Relaxed structures: P21/m TaSe3(001) on R-3m KLaTe2(10-14)

4 cells of TaSe3(001) on 3 of KLaTe2(10-14), with [100] along [20-2-1]; the film is strained by +0.1% and −1.4% in the plane and +0.8% along its normal. The learned potential PET-MAD placed the film on the substrate, for up to three pairs of terminations. DFT then relaxed up to 6 Å on each side of the interface, with the rest of the substrate held and the rest of the film rigid, and the same atoms of each slab alone.

The interface (18 K, 18 La, 96 Se, 32 Ta and 36 Te atoms), relaxed in r2SCAN+rVV10:
200
Lattice="0 9.7339 0 -14.0752 0 0 0 0 53.76" pbc="T T F"
Te -14.07 1.091 7.401
Te -9.379 1.091 7.401
Te -4.687 1.091 7.401
K -11.725 8.154 7.549
K -7.033 8.154 7.549
K -2.341 8.154 7.549
Te -9.384 5.429 7.707
Te -4.692 5.429 7.707
Te 0 5.429 7.707
La -11.726 3.167 7.782
La -7.035 3.167 7.782
La -2.343 3.167 7.782
K -9.383 0.673 10.924
K -4.692 0.673 10.924
K 0 0.673 10.924
Te -11.73 3.317 10.903
Te -7.038 3.317 10.903
Te -2.347 3.317 10.903
La -9.383 5.57 10.931
La -4.691 5.57 10.931
La 0.001 5.57 10.931
Te -11.734 7.782 11.069
Te -7.042 7.782 11.069
Te -2.35 7.782 11.069
Te -9.383 5.584 14.179
Te -4.692 5.584 14.179
Te 0 5.584 14.179
K -11.729 2.95 14.313
K -7.038 2.95 14.313
K -2.346 2.95 14.313
La -11.729 7.816 14.313
La -7.038 7.816 14.313
La -2.346 7.816 14.313
Te -9.383 0.315 14.448
Te -4.692 0.315 14.448
Te 0 0.315 14.448
Te -11.729 7.846 17.554
Te -7.038 7.846 17.554
Te -2.346 7.846 17.554
La -9.383 0.344 17.689
La -4.692 0.344 17.689
La 0 0.344 17.689
K -9.383 5.211 17.689
K -4.692 5.211 17.689
K 0 5.211 17.689
Te -11.729 2.576 17.824
Te -7.038 2.576 17.824
Te -2.346 2.576 17.824
Te -14.073 0.361 20.947
Te -9.387 0.357 20.942
Te -4.685 0.357 20.942
La -11.738 2.587 21.062
La -7.035 2.569 21.062
La -2.333 2.587 21.063
Te -9.378 4.834 21.116
Te -4.693 4.834 21.114
K -11.742 7.478 21.116
K -7.036 7.487 21.088
K -2.329 7.478 21.115
Te -14.073 4.832 21.281
Te -11.68 2.612 24.24
Te -2.387 2.612 24.241
Te -7.033 2.646 24.256
La -9.374 4.91 24.284
La -4.692 4.91 24.281
La -14.07 4.842 24.523
Te -11.733 7.056 24.635
Te -7.033 7.056 24.605
Te -2.332 7.055 24.635
K -14.07 0.012 24.724
K -9.369 9.73 24.674
K -4.697 9.729 24.671
Se -12.347 4.557 27.374
Se -8.814 4.565 27.352
Se -5.23 4.566 27.352
Se -1.695 4.558 27.374
Se -12.303 1.36 27.997
Se -8.786 1.369 28.003
Se -5.256 1.369 28.003
Se -1.738 1.36 27.997
Se -14.058 8.335 28.241
Se -10.541 8.332 28.242
Se -7.02 8.331 28.247
Se -3.499 8.333 28.243
Ta -14.058 3.207 28.741
Ta -10.564 3.216 28.702
Ta -7.021 3.218 28.681
Ta -3.478 3.216 28.702
Ta -12.297 9.167 29.984
Ta -8.78 9.173 29.988
Ta -5.261 9.173 29.988
Ta -1.743 9.167 29.984
Se -12.287 4.187 30.401
Se -8.772 4.169 30.377
Se -5.268 4.169 30.377
Se -1.753 4.187 30.401
Se -14.057 7.301 30.636
Se -10.533 7.305 30.627
Se -7.02 7.309 30.621
Se -3.506 7.305 30.626
Se -14.057 1.286 30.722
Se -10.542 1.292 30.714
Se -7.02 1.295 30.71
Se -3.498 1.292 30.714
Se -12.298 9.304 32.769
Se -8.779 9.304 32.769
Se -5.26 9.304 32.769
Se -1.742 9.304 32.769
Se -12.298 3.312 32.853
Se -8.779 3.312 32.853
Se -5.26 3.312 32.853
Se -1.742 3.312 32.853
Se -14.057 6.454 33.171
Se -10.538 6.454 33.171
Se -7.019 6.454 33.171
Se -3.5 6.454 33.171
Ta -14.057 1.431 33.461
Ta -10.538 1.431 33.461
Ta -7.02 1.431 33.461
Ta -3.501 1.431 33.461
Ta -12.297 7.429 34.877
Ta -8.779 7.429 34.877
Ta -5.26 7.429 34.877
Ta -1.741 7.429 34.877
Se -12.298 2.271 35.201
Se -8.779 2.271 35.201
Se -5.26 2.271 35.201
Se -1.741 2.271 35.201
Se -14.057 9.316 35.472
Se -10.538 9.316 35.472
Se -7.019 9.316 35.472
Se -3.501 9.316 35.472
Se -14.057 5.789 35.975
Se -10.538 5.789 35.975
Se -7.019 5.789 35.975
Se -3.501 5.789 35.975
Se -12.298 7.783 37.689
Se -8.779 7.783 37.689
Se -5.26 7.783 37.689
Se -1.741 7.783 37.689
Se -12.298 4.253 38.19
Se -8.779 4.253 38.19
Se -5.26 4.253 38.19
Se -1.741 4.253 38.19
Se -14.057 1.566 38.462
Se -10.538 1.566 38.462
Se -7.019 1.566 38.462
Se -3.501 1.566 38.462
Ta -14.057 6.141 38.786
Ta -10.538 6.141 38.786
Ta -7.019 6.141 38.786
Ta -3.501 6.141 38.786
Ta -12.298 2.405 40.201
Ta -8.779 2.405 40.201
Ta -5.26 2.405 40.201
Ta -1.741 2.405 40.201
Se -12.297 7.115 40.492
Se -8.779 7.115 40.492
Se -5.26 7.115 40.492
Se -1.741 7.115 40.492
Se -14.057 0.525 40.808
Se -10.538 0.525 40.808
Se -7.02 0.525 40.808
Se -3.501 0.525 40.808
Se -14.057 4.266 40.893
Se -10.538 4.266 40.893
Se -7.019 4.266 40.893
Se -3.501 4.266 40.893
Se -12.299 2.517 42.942
Se -8.78 2.517 42.942
Se -5.261 2.517 42.942
Se -1.743 2.517 42.942
Se -12.296 6.26 43.09
Se -8.777 6.26 43.09
Se -5.258 6.26 43.09
Se -1.739 6.26 43.09
Se -14.058 9.362 43.276
Se -10.539 9.362 43.276
Se -7.02 9.362 43.276
Se -3.501 9.362 43.276
Ta -14.057 4.363 43.65
Ta -10.539 4.363 43.65
Ta -7.02 4.363 43.65
Ta -3.501 4.363 43.65
Ta -12.301 0.616 44.955
Ta -8.782 0.616 44.955
Ta -5.263 0.616 44.955
Ta -1.744 0.616 44.955
Se -12.301 5.271 45.377
Se -8.782 5.271 45.377
Se -5.263 5.271 45.377
Se -1.744 5.271 45.377
Se -14.061 2.489 45.654
Se -10.543 2.489 45.654
Se -7.024 2.489 45.654
Se -3.505 2.489 45.654
Se -14.06 9.101 46.355
Se -10.541 9.101 46.355
Se -7.022 9.101 46.355
Se -3.504 9.101 46.355

The strained slab of P21/m TaSe3(001) alone (96 Se and 32 Ta atoms), relaxed in r2SCAN+rVV10:
128
Lattice="0 9.7339 0 -14.0752 0 0 0 0 33.6" pbc="T T F"
Se -12.298 4.373 7.231
Se -8.779 4.373 7.231
Se -5.26 4.373 7.231
Se -1.741 4.373 7.231
Se -12.297 1.286 7.983
Se -8.778 1.286 7.983
Se -5.26 1.286 7.983
Se -1.741 1.286 7.983
Se -14.056 8.295 8.239
Se -10.537 8.295 8.239
Se -7.018 8.295 8.239
Se -3.499 8.295 8.239
Ta -14.057 3.155 8.656
Ta -10.538 3.155 8.656
Ta -7.019 3.155 8.656
Ta -3.5 3.155 8.656
Ta -12.296 9.124 9.975
Ta -8.777 9.124 9.975
Ta -5.258 9.124 9.974
Ta -1.74 9.124 9.975
Se -12.297 4.138 10.335
Se -8.778 4.138 10.335
Se -5.26 4.138 10.335
Se -1.741 4.138 10.335
Se -14.055 7.255 10.594
Se -10.537 7.255 10.594
Se -7.018 7.255 10.594
Se -3.499 7.255 10.594
Se -14.056 1.249 10.689
Se -10.537 1.249 10.689
Se -7.018 1.249 10.689
Se -3.499 1.249 10.689
Se -12.297 9.267 12.738
Se -8.778 9.267 12.738
Se -5.259 9.267 12.738
Se -1.74 9.267 12.738
Se -12.297 3.275 12.822
Se -8.778 3.275 12.822
Se -5.259 3.275 12.822
Se -1.74 3.275 12.822
Se -14.056 6.417 13.14
Se -10.537 6.417 13.14
Se -7.018 6.417 13.14
Se -3.499 6.417 13.14
Ta -14.056 1.395 13.43
Ta -10.537 1.395 13.43
Ta -7.019 1.395 13.43
Ta -3.5 1.395 13.43
Ta -12.296 7.392 14.845
Ta -8.778 7.392 14.845
Ta -5.259 7.392 14.845
Ta -1.74 7.392 14.845
Se -12.297 2.234 15.169
Se -8.778 2.234 15.169
Se -5.259 2.234 15.169
Se -1.74 2.234 15.169
Se -14.056 9.28 15.441
Se -10.537 9.28 15.441
Se -7.018 9.28 15.441
Se -3.5 9.28 15.441
Se -14.056 5.752 15.944
Se -10.537 5.752 15.944
Se -7.018 5.752 15.944
Se -3.499 5.752 15.944
Se -12.297 7.746 17.657
Se -8.778 7.746 17.657
Se -5.259 7.746 17.657
Se -1.74 7.746 17.657
Se -12.297 4.217 18.159
Se -8.778 4.217 18.159
Se -5.259 4.217 18.159
Se -1.74 4.217 18.159
Se -14.056 1.529 18.43
Se -10.537 1.529 18.43
Se -7.018 1.529 18.43
Se -3.5 1.529 18.43
Ta -14.056 6.105 18.755
Ta -10.537 6.105 18.755
Ta -7.018 6.105 18.755
Ta -3.499 6.105 18.755
Ta -12.297 2.368 20.17
Ta -8.778 2.368 20.17
Ta -5.259 2.368 20.17
Ta -1.74 2.368 20.17
Se -12.296 7.079 20.461
Se -8.778 7.079 20.461
Se -5.259 7.079 20.461
Se -1.74 7.079 20.461
Se -14.056 0.488 20.777
Se -10.537 0.488 20.777
Se -7.019 0.488 20.777
Se -3.5 0.488 20.777
Se -14.056 4.23 20.862
Se -10.537 4.23 20.862
Se -7.018 4.23 20.862
Se -3.5 4.23 20.862
Se -12.298 2.48 22.911
Se -8.779 2.48 22.911
Se -5.26 2.48 22.911
Se -1.742 2.48 22.911
Se -12.294 6.223 23.058
Se -8.776 6.223 23.058
Se -5.257 6.223 23.058
Se -1.738 6.223 23.058
Se -14.057 9.325 23.244
Se -10.538 9.325 23.244
Se -7.019 9.325 23.244
Se -3.5 9.325 23.244
Ta -14.056 4.327 23.619
Ta -10.538 4.327 23.619
Ta -7.019 4.327 23.619
Ta -3.5 4.327 23.619
Ta -12.3 0.579 24.923
Ta -8.781 0.579 24.923
Ta -5.262 0.579 24.923
Ta -1.743 0.579 24.923
Se -12.3 5.234 25.346
Se -8.781 5.234 25.346
Se -5.262 5.234 25.346
Se -1.743 5.234 25.346
Se -14.06 2.452 25.623
Se -10.542 2.452 25.623
Se -7.023 2.452 25.623
Se -3.504 2.452 25.623
Se -14.059 9.065 26.323
Se -10.54 9.065 26.323
Se -7.021 9.065 26.323
Se -3.503 9.065 26.323
